Relaxed surfaces of ZrY2InN2 (P63/mmc)

Miller indices refer to the conventional cell with roughly a = 3.4 Å, c = 20.8 Å. A slab's termination, or an adsorbate's site, needn't be the most stable one. Unless it was free, the lattice is the bulk crystal's, which may come from another functional.

A (0001) slab (2 In, 4 N, 4 Y and 2 Zr atoms), relaxed in PBEsol with the first 5 atoms held:
12
Lattice="3.3829 0 0 -1.6914 2.9297 0 0 0 33.5231" pbc="T T F"
Y 0 1.953 12.814
In 0 0 15.446
Y 0 1.953 18.077
N 1.691 0.977 19.379
Zr 0 0 20.659
Y 1.691 0.977 7.661
N 0 1.953 8.971
Zr 0 0 10.22
N 1.691 0.977 11.525
N 0 1.953 21.932
Y 1.691 0.977 23.239
In 0 0 25.857

A (10-10) slab (8 In, 16 N, 16 Y and 8 Zr atoms), relaxed in PBEsol with the first 24 atoms held:
48
Lattice="3.3829 0 0 0 20.8545 0 0 0 29.9483" pbc="T T F"
N 1.691 1.281 12.533
N 1.691 9.147 12.533
Y 1.691 13.009 12.533
Y 1.691 18.272 12.533
Zr 0 0 13.509
In 0 5.214 13.509
Zr 0 10.427 13.509
In 0 15.641 13.509
Y 1.691 2.582 14.486
Y 1.691 7.845 14.486
N 1.691 11.708 14.486
N 1.691 19.574 14.486
N 0 1.281 15.462
N 0 9.147 15.462
Y 0 13.009 15.462
Y 0 18.272 15.462
Zr 1.691 0 16.439
In 1.691 5.214 16.439
Zr 1.691 10.427 16.439
In 1.691 15.641 16.439
Y 0 2.582 17.416
Y 0 7.845 17.416
N 0 11.708 17.416
N 0 19.574 17.416
In 0 5.214 7.783
Y 1.691 2.424 8.624
Y 1.691 8.004 8.624
N 0 1.25 9.663
N 0 9.177 9.663
In 1.691 5.214 10.439
Zr 1.691 0.078 10.794
Zr 1.691 10.35 10.794
Y 0 2.694 11.554
Y 0 7.733 11.554
N 0 11.677 11.596
N 0 19.604 11.596
N 1.691 1.25 18.352
N 1.691 9.177 18.352
Y 1.691 13.121 18.394
Y 1.691 18.16 18.394
Zr 0 10.505 19.154
Zr 0 20.777 19.154
In 0 15.641 19.509
N 1.691 11.677 20.286
N 1.691 19.605 20.286
Y 0 12.851 21.324
Y 0 18.431 21.324
In 1.691 15.641 22.165

A (10-12) slab (8 In, 16 N, 16 Y and 8 Zr atoms), relaxed in PBEsol:
48
Lattice="3.3829 0 0 0 21.662 0 0 0 28.9188" pbc="T T F"
Y 1.691 7.247 7.796
In 1.691 4.099 8.726
N 0 8.106 8.993
Y 0 1.383 9.124
N 1.691 21.646 9.811
Zr 1.691 8.89 10.402
Y 0 6.244 10.536
Zr 0 20.238 10.55
N 1.691 18.735 10.877
Y 0 17.219 11.27
N 0 9.979 11.458
In 1.691 14.344 11.526
In 0 3.406 11.662
N 1.691 7.314 11.847
Y 1.691 0.791 12.064
Y 1.691 11.169 12.478
N 0 20.858 12.585
Zr 0 8.349 13.088
Zr 1.691 19.342 13.136
Y 1.691 5.582 13.455
N 0 17.814 13.544
In 0 13.467 14.135
Y 1.691 16.274 14.085
N 1.691 9.462 14.221
N 0 6.653 14.698
In 1.691 2.648 14.784
Y 0 21.503 14.834
N 1.691 19.963 15.375
Y 0 10.533 15.464
Zr 1.691 7.766 15.831
Zr 0 18.435 15.783
N 1.691 16.919 16.334
Y 0 4.946 16.441
Y 0 15.324 16.854
N 0 8.801 17.071
In 1.691 12.709 17.257
In 0 1.771 17.392
N 1.691 6.136 17.461
Y 1.691 20.558 17.648
N 0 19.042 18.042
Y 1.691 9.871 18.383
Zr 1.691 17.539 18.369
Zr 0 7.225 18.517
N 0 16.131 19.108
Y 1.691 14.732 19.795
N 1.691 8.009 19.926
In 0 12.016 20.193
Y 0 8.868 21.122

A (10-11) slab (8 In, 16 N, 16 Y and 8 Zr atoms), relaxed in PBEsol with the first 27 atoms held:
48
Lattice="3.3829 0 0 1.6914 21.0593 0 0 0 29.9233" pbc="T T F"
N 1.691 0.589 11.938
Y 3.383 7.225 11.884
In 1.691 15.081 12.002
N 3.383 11.051 12.422
Zr 1.691 20.244 12.727
N 1.691 8.379 13.032
In 3.383 4.348 13.452
N 3.383 18.84 13.516
Y 1.691 12.204 13.57
Y 1.691 1.606 14.053
Zr 3.383 9.511 14.178
Y 1.691 17.415 14.302
N 3.383 0.181 14.839
Y 1.691 6.818 14.785
In 3.383 14.674 14.903
N 1.691 10.643 15.323
Zr 3.383 19.837 15.628
N 3.383 7.971 15.934
In 1.691 3.94 16.354
N 1.691 18.433 16.417
Y 3.383 11.796 16.471
Y 3.383 1.199 16.954
Zr 1.691 9.103 17.079
Y 3.383 17.008 17.203
Y 3.383 6.41 17.687
N 3.383 20.833 17.74
In 1.691 14.266 17.804
In 3.383 5.199 7.81
Y 1.691 2.335 8.242
Y 1.691 7.841 9.003
N 3.383 1.014 9.085
Zr 3.383 20.752 10.028
N 3.383 8.861 10.18
In 1.691 4.832 10.457
N 1.691 19.314 10.617
Y 3.383 2.144 11.176
Y 3.383 17.883 11.308
Zr 1.691 9.87 11.474
N 3.383 10.243 18.205
Zr 1.691 19.417 18.33
N 1.691 7.583 18.774
N 3.383 18.098 19.302
Y 1.691 11.48 19.378
Zr 3.383 8.787 19.757
Y 1.691 16.759 20.123
In 3.383 13.975 20.761
N 1.691 9.736 21.07
Y 3.383 10.761 22.142
